Relaxed structures: Im-3m V(110) on Amm2 BaTiO3(100)

8 cells of V(110) on 3 of BaTiO3(100), with [001] along [001]; the film is strained by +0.9% and −4.6% in the plane and +2.2% along its normal. The learned potential PET-MAD placed the film on the substrate, for up to three pairs of terminations. DFT then relaxed up to 6 Å on each side of the interface, with the rest of the substrate held and the rest of the film rigid, and the same atoms of each slab alone.

The interface (Ba15O45Ti15V48), relaxed in r2SCAN+rVV10:
123
Lattice="4.024 4.0134 0 -8.0162 4.0134 0 0 0 44.8" pbc="T T F"
O -1.946 2.065 7.177
O 2.067 2.065 7.177
Ba -8.012 4.011 7.224
Ba -3.998 4.011 7.224
Ba 0.015 4.011 7.224
O -1.935 6.078 7.177
O -3.943 2.046 9.084
Ti -2.029 1.973 9.069
O 0.071 2.046 9.084
O -5.968 4.082 9.084
O -1.955 4.082 9.084
O 2.058 4.082 9.084
Ti -6.032 5.987 9.069
Ti -2.019 5.987 9.069
O -3.932 6.06 9.084
O -1.947 2.062 11.112
O 2.067 2.062 11.112
Ba -8.01 4.017 11.12
Ba -3.997 4.017 11.12
Ba 0.017 4.017 11.12
O -1.936 6.076 11.112
Ti -2.043 1.965 13.082
Ti 1.97 1.965 13.082
O -3.927 2.055 13.082
O 0.087 2.055 13.082
O -5.961 4.095 13.082
O -1.947 4.095 13.082
O 2.066 4.095 13.082
Ti -2.032 5.979 13.082
O -3.916 6.069 13.082
Ba 0.005 0.005 15.068
O -1.946 2.062 15.068
O 2.067 2.062 15.068
Ba -3.998 4.019 15.068
Ba 0.016 4.019 15.068
O -1.936 6.075 15.068
Ti -2.043 1.965 17.054
Ti 1.97 1.965 17.054
O -3.927 2.055 17.054
O 0.087 2.055 17.054
O -5.961 4.095 17.054
O -1.947 4.095 17.054
O 2.066 4.095 17.054
Ti -2.032 5.979 17.054
O -3.916 6.069 17.054
Ba 0.005 0.005 19.04
O -1.946 2.062 19.04
O 2.067 2.062 19.04
Ba -3.998 4.019 19.04
Ba 0.016 4.019 19.04
O -1.936 6.075 19.04
Ti -1.979 2.018 21.005
O 0.075 2.038 21.05
Ti 2.029 2.029 20.951
O 2.061 4.036 21.048
O -5.977 4.078 21.048
Ti -1.986 6.049 21.005
O -3.972 6.062 21.049
O -3.959 2.042 21.08
O -1.96 4.059 21.078
Ba -3.971 4.046 22.939
Ba 0.043 4.046 22.939
Ba 0.033 0.034 22.975
O -1.878 1.963 23.007
O -2.034 6.141 23.007
O -5.966 6.057 23.16
O -3.971 2.043 24.97
Ti -2.055 2.13 24.963
O -1.96 4.051 24.974
Ti -1.866 5.969 24.963
Ti 2.05 2.045 25.068
O 0.054 2.046 25.592
O 2.062 4.044 25.584
O -5.973 4.062 25.587
O -3.969 6.064 25.588
V -3.972 2.046 27.007
V 0.571 3.535 27.004
V -1.958 4.051 27.005
V -4.482 4.576 27.004
V -1.4 1.485 27.126
V -2.511 6.625 27.125
V 1.052 1.051 27.194
V 3.054 3.047 27.193
V 0.041 0.042 29.239
V -0.466 2.593 29.238
V -2.958 3.045 29.213
V -5.429 3.539 29.239
V 1.517 4.57 29.24
V -0.955 5.064 29.212
V -3.447 5.516 29.239
V 2.053 2.049 29.267
V 1.049 1.048 31.356
V -1.462 1.549 31.367
V -3.968 2.048 31.358
V 3.055 3.047 31.356
V 0.541 3.564 31.359
V -1.956 4.055 31.358
V -4.453 4.545 31.359
V -2.449 6.56 31.367
V 0.039 0.039 33.529
V 2.051 2.046 33.529
V -0.456 2.547 33.529
V -2.963 3.049 33.529
V -5.47 3.551 33.529
V 1.556 4.554 33.529
V -0.951 5.056 33.529
V -3.458 5.557 33.529
V -1.462 1.538 35.688
V -3.969 2.04 35.688
V 0.55 3.545 35.688
V -1.957 4.047 35.688
V -4.464 4.548 35.688
V -6.971 5.05 35.688
V -2.452 6.555 35.688
V -4.959 7.057 35.688
V -0.454 2.539 37.71
V -2.961 3.041 37.71
V -5.468 3.543 37.71
V -7.975 4.044 37.71
V 1.558 4.546 37.71
V -0.949 5.048 37.71
V -3.456 5.549 37.71
V -5.963 6.051 37.71

The strained slab of Im-3m V(110) alone (V48), relaxed in r2SCAN+rVV10:
48
Lattice="4.024 4.0134 0 -8.0162 4.0134 0 0 0 24" pbc="T T F"
V 1.045 1.046 6.73
V -1.464 1.55 6.729
V -3.969 2.049 6.73
V 3.056 3.054 6.73
V 0.548 3.557 6.73
V -1.958 4.056 6.73
V -4.466 4.56 6.73
V -2.454 6.566 6.729
V 0.039 0.044 8.773
V 2.051 2.05 8.773
V -0.456 2.552 8.773
V -2.963 3.054 8.774
V -5.471 3.555 8.773
V 1.556 4.559 8.773
V -0.951 5.06 8.774
V -3.458 5.562 8.773
V 1.045 1.047 10.917
V -1.462 1.549 10.917
V -3.969 2.05 10.917
V 3.057 3.054 10.917
V 0.55 3.555 10.917
V -1.957 4.057 10.918
V -4.464 4.559 10.917
V -2.452 6.565 10.917
V 0.037 0.043 13.067
V 2.049 2.05 13.067
V -0.458 2.552 13.067
V -2.965 3.053 13.067
V -5.472 3.555 13.067
V 1.554 4.558 13.067
V -0.953 5.06 13.067
V -3.46 5.562 13.067
V 1.043 1.041 15.226
V -1.464 1.543 15.226
V -3.971 2.044 15.226
V 3.055 3.048 15.226
V 0.548 3.549 15.226
V -1.959 4.051 15.226
V -4.466 4.553 15.226
V -2.454 6.559 15.226
V -0.456 2.544 17.248
V -2.963 3.045 17.248
V -5.47 3.547 17.248
V -7.977 4.049 17.248
V 1.556 4.551 17.248
V -0.951 5.052 17.248
V -3.458 5.554 17.248
V -5.965 6.056 17.248
